Relaxed crystal structures

PdAl2 (Fm-3m), relaxed in MS2:
{"group": "Fm-3m", "cell": {"a": 5.897}, "sites": [["Pd", "4a", 0, 0, 0], ["Al", "8c", 0.25, 0.25, 0.25]]}
